Relaxed crystal structures

Tl5OsO6 (C2/m), relaxed in r2SCAN:
{"group": "C2/m", "cell": {"a": 6.546, "b": 11.179, "c": 6.065, "beta": 107.69}, "sites": [["Tl", "2a", 0, 0, 0], ["Tl", "4g", 0, 0.3373, 0], ["Tl", "4h", 0, 0.1707, 0.5], ["Os", "2d", 0, 0.5, 0.5], ["O", "4i", 0.3384, 0, 0.7226], ["O", "8j", 0.1817, 0.3805, 0.6753]]}

K2Os2O9 (R-3), relaxed in r2SCAN:
{"group": "R-3", "cell": {"a": 6.069, "c": 20.756}, "sites": [["K", "6c", 0, 0, 0.3089], ["Os", "6c", 0, 0, 0.0945], ["O", "3a", 0, 0, 0], ["O", "6c", 0, 0, 0.1778], ["O", "18f", 0.2313, -0.0872, 0.0852]]}

Tl3TcO5 (R-3), relaxed in r2SCAN:
{"group": "R-3", "cell": {"a": 6.991, "c": 27.667}, "sites": [["Tl", "18f", 0.3141, -0.023, 0.0553], ["Tc", "6c", 0, 0, 0.1599], ["O", "6c", 0, 0, 0.3789], ["O", "6c", 0, 0, 0.2225], ["O", "18f", 0.201, 0.2471, 0.1366]]}

Na3TcO5 (R-3m), relaxed in r2SCAN:
{"group": "R-3m", "cell": {"a": 6.466, "c": 24.412}, "sites": [["Na", "18h", 0.1663, 0.8337, 0.3887], ["Tc", "6c", 0, 0, 0.1329], ["O", "6c", 0, 0, 0.2035], ["O", "6c", 0, 0, 0.3326], ["O", "18h", 0.1441, 0.8559, 0.1089]]}

La2Os2O11 (I4/mmm), relaxed in r2SCAN:
{"group": "I4/mmm", "cell": {"a": 5.45, "c": 15.998}, "sites": [["La", "4c", 0, 0.5, 0], ["Os", "4e", 0, 0, 0.1298], ["O", "2a", 0, 0, 0], ["O", "4e", 0, 0, 0.2358], ["O", "16m", 0.2334, 0.2334, 0.1052]]}

Cs2Os2O9 (P1), relaxed in r2SCAN:
{"group": "P1", "cell": {"a": 6.088, "b": 8.438, "c": 7.911, "alpha": 119.32, "beta": 110.43, "gamma": 45.77}, "sites": [["Cs", "1a", 0.3, 0.3, 0.899], ["Cs", "1a", 0.75, 0.5653, 0.3706], ["Os", "1a", -0.1293, 0.0621, 0.4446], ["Os", "1a", 1.2523, 0.8241, 0.8442], ["O", "1a", 0.0634, 0.1185, -0.0017], ["O", "1a", 0.1953, -0.0816, 0.6374], ["O", "1a", 0.9845, 0.7811, 0.309], ["O", "1a", 0.5957, 0.2015, 0.2835], ["O", "1a", 1.0967, 0.1187, 0.4459], ["O", "1a", 0.3277, 0.7152, 0.0143], ["O", "1a", 0.6364, 0.6458, 0.7972], ["O", "1a", 0.6181, 0.2349, 0.6292], ["O", "1a", 0.0076, 0.7664, 0.7041]]}

TlU2O6 (Cmme), relaxed in r2SCAN:
{"group": "Cmme", "cell": {"a": 8.507, "b": 8.507, "c": 8.538}, "sites": [["Tl", "4a", 0.25, 0, 0], ["U", "4g", 0, 0.25, 0.2544], ["U", "4g", 0, 0.25, 0.742], ["O", "4g", 0, 0.25, 0.0134], ["O", "4g", 0, 0.25, 0.4863], ["O", "8m", 0, 0.0111, 0.7533], ["O", "8n", 0.2399, 0.25, 0.2463]]}

Tl3U4O12 (P4/mmm), relaxed in r2SCAN:
{"group": "P4/mmm", "cell": {"a": 4.283, "c": 17.156}, "sites": [["Tl", "1a", 0, 0, 0], ["Tl", "2g", 0, 0, 0.2569], ["U", "2h", 0.5, 0.5, 0.1267], ["U", "2h", 0.5, 0.5, 0.3794], ["O", "1c", 0.5, 0.5, 0], ["O", "2h", 0.5, 0.5, 0.2544], ["O", "1d", 0.5, 0.5, 0.5], ["O", "4i", 0, 0.5, 0.1255], ["O", "4i", 0, 0.5, 0.374]]}
